Relaxed surfaces of La3Sb5O12 (I-43m)

Miller indices refer to the conventional cell with roughly a = 11.2 Å. A slab's termination, or an adsorbate's site, needn't be the most stable one. Unless it was free, the lattice is the bulk crystal's, which may come from another functional.

A (321) slab (24 La, 96 O and 40 Sb atoms), relaxed in r2SCAN with the first 69 atoms held:
160
Lattice="9.693 0 0 -3.231 24.1786 0 0 0 29.037" pbc="T T F"
O 8.423 6.02 12.05
O 6.826 17.857 12.019
Sb 4.654 0.206 12.102
O 2.699 0.297 12.181
O -0.714 10.126 12.243
O -2.552 22.117 12.164
O 0.679 12.48 12.261
O 4.325 10.25 12.356
Sb -1.423 16.233 12.582
La 4.846 3.886 12.671
La 1.615 9.93 12.671
O 0.679 15.487 12.84
O 2.517 3.49 12.926
Sb 5.039 21.968 12.939
O 7.556 3.62 13.032
O 5.192 1.63 13.335
Sb 8.075 1.721 13.414
La 4.846 7.772 13.419
Sb 1.624 13.816 13.419
La -1.615 19.861 13.419
O 1.094 20.307 13.469
O 0.364 1.949 13.611
O 5.748 20.28 13.634
O -0.714 17.679 13.697
O 5.93 5.687 13.781
O 2.517 8.045 13.803
O 4.325 17.523 13.756
Sb 7.885 5.664 13.899
O 7.556 7.885 13.853
O 1.094 23.314 14.048
La 1.615 17.702 14.167
O 5.748 23.278 14.211
La -1.615 23.747 14.167
O 2.699 11.286 14.296
Sb 4.654 11.4 14.256
O 3.595 21.643 14.627
Sb 1.808 3.248 14.736
Sb 8.075 9.507 14.912
O 5.192 9.62 14.873
Sb 1.613 21.586 14.923
O 0.364 9.222 15.011
O -1.27 21.564 15.041
Sb 4.654 15.749 15.093
O 2.517 1.491 15.234
O 0.679 13.482 15.156
O 2.699 15.841 15.172
O 7.556 1.615 15.348
O 3.91 3.844 15.253
Sb 1.808 7.597 15.573
La 4.846 1.295 15.663
La 4.846 19.429 15.663
O 3.91 6.852 15.832
Sb -1.423 13.333 15.93
O 2.517 19.033 15.917
O -2.137 19.163 16.024
O 5.192 17.173 16.326
Sb 4.855 5.181 16.41
La 1.615 11.226 16.41
Sb -1.618 17.264 16.405
La 4.846 23.315 16.41
O 4.325 11.671 16.46
O -0.714 11.644 16.626
O 0.364 17.492 16.602
O 7.556 8.887 16.747
O 2.517 9.044 16.688
O 5.93 21.231 16.772
O -2.137 23.428 16.844
O 2.517 23.588 16.794
Sb -1.808 21.208 16.891
O 2.739 14.631 8.95
O 0.101 2.51 9.05
Sb 5.061 2.958 9.189
O -0.282 8.663 9.165
O 6.906 2.527 9.315
Sb 8.655 0.982 9.428
O 7.342 6.282 9.411
Sb 1.563 8.408 9.437
O 0.835 18.593 9.514
O -2.469 20.751 9.559
Sb 5.434 6.469 9.654
La -1.522 18.675 9.753
La 1.523 12.505 9.936
O -0.688 12.235 9.95
O -2.561 24.049 9.953
O 4.088 12.224 10.148
Sb 4.262 14.334 10.174
La 8.388 4.29 10.338
O 1.958 10.177 10.281
O 5.475 4.547 10.383
Sb 4.823 10.397 10.423
Sb -1.653 22.336 10.389
La 1.667 16.36 10.465
O 4.256 2.054 10.747
O 1.047 4.606 10.829
O 6.752 10.57 10.78
O -0.745 16.615 10.794
O 4.161 16.574 10.869
La 8.117 8.212 11.01
Sb 1.419 19.83 11.016
La 1.537 2.158 11.068
O 8.783 1.813 11.249
O 5.723 7.676 11.162
O 1.201 7.652 11.291
O 2.699 14.236 11.403
O -0.517 19.863 11.393
Sb -1.544 11.843 11.634
Sb 4.806 18.108 11.879
O 2.034 18.192 11.932
O 3.56 5.965 12.04
Sb 1.622 5.853 12.255
Sb 7.903 2.772 16.939
La 5.024 9.025 17.097
O -0.767 14.717 17.184
O 4.297 14.715 17.24
La 1.605 15.064 17.172
O 6.009 2.624 17.377
Sb 1.65 18.742 17.633
O 6.77 13.067 17.689
O 8.433 1.122 17.878
Sb 4.795 12.904 17.948
Sb 1.515 0.796 18.035
O 1.945 12.877 18.105
O 4.219 19.48 18.132
O 3.583 0.558 18.178
O 4.109 4.781 18.21
O 5.871 7.215 18.324
O 2.524 17.11 18.25
Sb 7.777 6.715 18.357
O -2.061 17.307 18.367
Sb 1.604 8.357 18.647
La 8.212 10.368 18.633
La 4.792 16.975 18.621
Sb 1.697 23.221 18.553
O 0.977 10.173 18.74
O 4.341 22.439 18.848
Sb 5.383 20.783 18.95
O 5.814 10.26 19.118
Sb 1.835 4.505 19.205
O 3.473 8.722 19.272
La -1.625 14.375 19.296
O 8.532 8.147 19.387
La 4.948 2.591 19.454
O 0.738 0.009 19.625
O 5.839 0.319 19.696
O 0.667 14.707 19.664
O 7.071 5.429 19.924
O -0.653 12.301 19.858
La 8.208 0.461 20.037
Sb 1.254 12.844 19.962
O 0.047 3.989 20.14
O 2.303 6.2 20.065
La 4.615 6.427 20.126
O 5.785 18.555 20.158
O 3.07 3.465 20.328
O 6.546 15.904 20.332
Sb -2.244 17.639 20.367
O 7.222 2.632 20.546
Sb 4.552 9.899 20.579
Sb 8.132 4.279 21.155
O 5.217 8.29 21.328

A (431) slab (30 La, 120 O and 50 Sb atoms), relaxed in r2SCAN with the first 82 atoms held:
200
Lattice="9.693 0 0 3.231 32.9499 0 0 0 28.1779" pbc="T T F"
O 6.826 24.916 11.82
O 10.787 22.075 12
Sb 1.808 6.284 12.092
O 10.372 12.183 12.21
O 5.748 22.024 12.159
La 8.077 22.495 12.157
La 11.308 30.732 12.157
O 3.91 5.518 12.281
O 12.392 28.623 12.328
Sb 4.654 14.446 12.354
O 2.699 14.53 12.441
O 3.595 20.358 12.424
Sb 4.654 28.59 12.444
O 4.325 30.805 12.6
O 8.979 30.969 12.564
Sb 4.855 3.802 12.706
Sb 11.306 20.274 12.714
O 8.423 20.241 12.83
Sb 8.27 11.964 12.968
Sb 8.27 26.108 13.059
O 5.93 1.202 13.349
Sb 7.885 1.32 13.32
O 2.517 7.624 13.333
La 1.615 9.822 13.255
O 4.325 10.261 13.345
La 4.846 18.059 13.255
O 7.556 7.462 13.378
O 8.979 24.313 13.395
O 8.979 10.219 13.507
O 2.517 17.642 13.473
O 4.325 24.425 13.519
O 7.556 17.761 13.59
O 10.372 26.655 13.627
O 5.192 15.752 13.711
La 4.846 7.604 13.804
Sb 8.075 15.835 13.798
La 11.308 24.079 13.804
Sb 4.844 32.324 13.802
O 11.654 32.441 13.773
O 6.826 32.031 13.874
O 10.057 16.045 14.015
O 4.325 13.204 14.195
Sb 8.27 30.363 14.287
O 3.91 3.311 14.405
O 8.979 13.153 14.354
La 1.615 13.623 14.352
La 4.846 21.861 14.352
Sb 7.885 5.575 14.549
O 5.93 19.752 14.523
O 10.372 29.597 14.476
O 5.93 5.659 14.636
O 6.826 11.487 14.619
Sb 7.885 19.719 14.639
O 7.556 21.934 14.795
O 2.517 22.098 14.759
Sb 4.844 11.403 14.909
Sb 11.317 27.881 14.901
O 1.961 11.37 15.025
Sb 1.808 3.093 15.163
Sb 1.808 17.236 15.254
La 4.846 0.95 15.45
La 8.077 9.188 15.45
O 7.556 1.39 15.54
O 2.699 25.281 15.544
Sb 4.654 25.398 15.515
O 8.979 31.702 15.528
O 2.517 15.441 15.59
O 4.325 31.541 15.573
O 2.517 1.348 15.702
O 5.748 8.771 15.668
O 7.556 15.554 15.714
O 1.094 8.89 15.785
O 3.91 17.783 15.822
O 8.423 6.881 15.906
Sb 1.613 6.964 15.993
La 4.846 15.208 15.999
Sb 8.075 23.453 15.997
O 5.192 23.57 15.968
La 11.308 31.683 15.999
O 10.057 23.16 16.069
O 3.595 7.174 16.21
O 7.556 4.333 16.39
O 6.15 32.122 7.948
O 4.12 29.774 8.016
Sb 7.997 31.822 8.162
O 6.005 5.057 8.316
Sb 11.837 29.647 8.426
La 4.979 27.892 8.905
O 2.563 2.639 9.123
La 4.806 2.878 9.122
O 12.336 27.844 9.072
O 5.189 0.493 9.219
O 10.537 25.298 9.221
O 7.424 27.747 9.199
O 4.045 8.947 9.272
Sb 8.014 0.708 9.442
O 7.302 2.542 9.382
La 8.369 25.445 9.416
La 1.688 8.992 9.508
O 10.442 11.093 9.477
O 9.781 17.013 9.453
Sb 7.499 4.71 9.562
O 6.881 17.033 9.698
Sb 5.04 17.484 9.703
La 4.802 31.57 9.727
O 0.262 0.889 9.834
Sb 8.659 15.457 9.758
O 7.643 30.806 9.897
O 12.17 30.872 9.924
La 4.87 6.659 9.979
Sb 11.039 23.426 10.133
O 10.366 14.343 10.214
O 9.06 23.389 10.242
O 2.483 6.831 10.343
O 7.242 20.787 10.286
O 7.382 6.808 10.389
O 10.017 29.033 10.375
Sb 1.576 12.567 10.471
Sb 5.307 20.887 10.612
O 5.908 4.471 10.728
Sb 8.092 28.979 10.681
O 5.166 29.218 10.657
Sb 1.713 2.077 10.751
Sb 4.637 10.041 10.902
La 8.367 18.688 10.871
La 11.352 26.943 10.974
O 2.53 0.287 11.115
O 5.529 18.897 11.088
O 2.691 10.049 11.24
O 4.241 16.454 11.18
O 7.49 0.304 11.334
O 10.716 18.996 11.323
O 8.999 26.472 11.303
O 4.429 26.643 11.289
O 4.032 2.514 11.446
La 11.221 16.496 11.478
La 4.812 0.032 11.594
O 10.039 7.989 11.579
Sb 8.019 8.241 11.57
O 5.255 8.307 11.616
O 8.785 16.216 11.617
O 11.758 24.611 11.564
Sb 4.858 24.718 11.592
O 2.454 4.357 16.521
La 4.822 4.722 16.541
Sb 11.613 21.465 16.509
La 8.045 13.087 16.639
O 10.547 27.327 16.632
O 4.075 20.765 16.692
Sb 1.587 10.728 16.814
Sb 5.18 18.938 16.752
Sb 4.534 29.42 16.836
O 0.328 2.641 16.885
O 10.727 13.166 16.908
O 5.787 13.376 16.863
O 12.296 29.808 16.971
Sb 8.036 2.526 17.092
O 9.28 10.74 17.114
O 5.184 2.44 17.276
Sb 5.005 8.299 17.403
Sb 7.976 16.59 17.386
O 6.001 16.99 17.368
Sb 7.971 30.828 17.486
O 7.254 22.629 17.596
La 11.263 24.956 17.561
La 4.928 32.938 17.585
Sb 1.729 14.774 17.738
O 7.398 32.658 17.679
O 5.774 6.537 17.802
O 2.606 22.801 17.775
Sb 8.26 27.025 17.769
O 1.218 6.723 17.934
O 7.378 8.729 17.898
O 3.526 14.272 17.953
La 5.049 22.775 18.05
O 4.233 25.144 18.049
O 6.895 11.394 18.063
O 8.437 14.906 18.135
O 5.334 30.655 18.076
O 9.86 31.199 18.107
O 12.205 32.734 18.074
La 8.066 6.448 18.193
O 3.919 27.97 18.338
La 1.621 3.873 18.622
Sb 5.028 12.52 18.586
O 8.77 28.711 18.617
O 9.622 25.993 18.747
La 11.112 28.781 18.7
Sb 8.189 10.235 18.873
O 2.57 1.733 18.982
O 3.905 4.123 18.998
O 6.653 26.627 18.959
Sb 4.487 2.242 19.123
Sb 4.786 26.546 19.362
Sb 10.972 32.208 19.515
O 9.135 7.957 19.732
O 9.843 5.276 19.846
O 5.829 13.482 19.908
Sb 1.067 7.009 19.954
O 11.67 30.529 20.056

A (310) slab (18 La, 72 O and 30 Sb atoms), relaxed in r2SCAN with the first 52 atoms held:
120
Lattice="11.1925 0 0 -5.5963 17.6969 0 0 0 27.5091" pbc="T T F"
O 7.132 7.536 11.641
O -1.08 16.759 11.573
O 4.517 16.56 11.673
Sb 2.464 3.539 11.928
Sb 8.728 3.539 11.928
Sb -2.803 12.391 11.934
Sb 2.793 12.385 11.921
O -1.08 8.215 12.182
O 1.536 17.239 12.214
O 4.517 8.016 12.282
O -1.536 10.904 12.385
O -4.061 16.785 12.441
Sb 5.596 15.148 12.496
O 1.237 2.174 12.61
La 0 6.194 12.812
O 4.061 11.132 12.84
La 0 15.042 12.812
O 9.298 1.597 12.899
Sb 5.596 6.511 12.918
O 1.08 10.264 12.865
O 6.676 10.363 13.064
O -1.237 4.222 13.293
O 1.895 13.186 13.525
Sb 2.803 0.007 13.694
La -2.798 8.848 13.697
La 2.798 8.848 13.697
Sb 2.803 17.69 13.701
O 1.895 4.511 13.87
O -1.237 13.475 14.101
O 6.676 7.334 14.33
O 1.08 7.433 14.529
Sb 5.596 11.186 14.477
O -1.895 16.1 14.496
La 0 2.655 14.582
O 4.061 6.565 14.555
La 0 11.503 14.582
O 1.237 15.523 14.784
Sb 5.596 2.549 14.899
O 7.132 0.912 14.953
O -1.536 6.792 15.009
O 4.517 9.681 15.113
O 1.536 0.458 15.181
O -1.08 9.481 15.212
Sb 2.793 5.312 15.474
Sb 8.389 5.306 15.46
Sb -2.464 14.158 15.467
Sb 2.464 14.158 15.467
O 4.517 1.137 15.722
O 10.113 0.938 15.821
O 7.132 10.16 15.753
O 4.061 3.826 15.925
O 1.536 9.706 15.981
Sb 5.164 16.348 7.693
O 3.98 14.913 8.411
O -4.506 15.329 8.392
Sb 2.708 1.688 8.547
O -1.14 14.985 8.734
O 1.482 0.313 9.095
O 1.181 6.613 9.068
O 4.404 17.548 9.077
La 0.181 4.663 9.349
La 5.546 13.371 9.439
Sb -0.22 13.519 9.492
O 3.587 8.727 9.624
O 1.085 17.651 9.583
O 3.988 0.856 9.682
O 1.859 2.965 9.839
La -2.779 16.047 9.935
O 4.331 11.603 10.029
La 2.676 16.128 10.084
Sb 2.768 7.116 10.19
O 7.376 11.632 10.428
O 9.977 3.049 10.541
Sb 8.75 7.519 10.55
O 1.059 14.423 10.682
O -1.695 5.778 10.839
La 5.344 9.929 10.846
La -0.063 0.828 10.885
Sb 5.608 0.644 10.996
O -1.464 13.591 11.095
O -4.445 14.545 11.052
Sb 0.149 9.653 11.311
O 1.159 4.898 11.362
O 1.5 7.982 11.594
O 4.052 13.903 11.582
Sb 0.076 8.026 16.049
O 1.292 12.688 16.148
O 6.76 3.231 16.336
O 9.723 4.152 16.3
La 5.506 7.979 16.295
Sb 5.562 17.021 16.334
La -0.059 16.831 16.431
O -1.738 11.999 16.54
O 1.044 3.239 16.792
Sb -2.504 10.225 16.937
O -1.192 14.679 16.856
O 7.438 5.998 17.22
La 2.605 1.431 17.306
La 8.393 1.609 17.391
Sb 2.65 10.629 17.359
O 4.132 6.303 17.556
O 1.685 14.809 17.631
O 3.79 16.833 17.552
O -4.622 17.664 17.825
Sb -0.239 4.151 17.934
La 5.404 4.137 18.005
O 7.127 8.646 17.987
La 0.074 13.087 18.017
O 3.692 8.932 18.116
O 4.339 0.038 18.273
O 1.176 11.081 18.518
O 1.393 17.472 18.452
O 9.959 2.723 18.661
O 6.625 2.388 18.943
Sb 7.618 7.064 18.933
Sb 2.644 16.046 18.861
O 3.954 2.642 19.011
Sb 3.829 7.272 19.189
Sb 5.223 1.16 19.632
O 5.771 6.747 19.582
